Relaxed crystal structures

TlCuSe (Pnma), relaxed in r2SCAN:
{"group": "Pnma", "cell": {"a": 9.786, "b": 4.138, "c": 7.015}, "sites": [["Tl", "4c", -0.0045, 0.25, 0.7282], ["Cu", "4c", 0.2406, 0.25, 0.078], ["Se", "4c", 0.2799, 0.25, 0.4132]]}
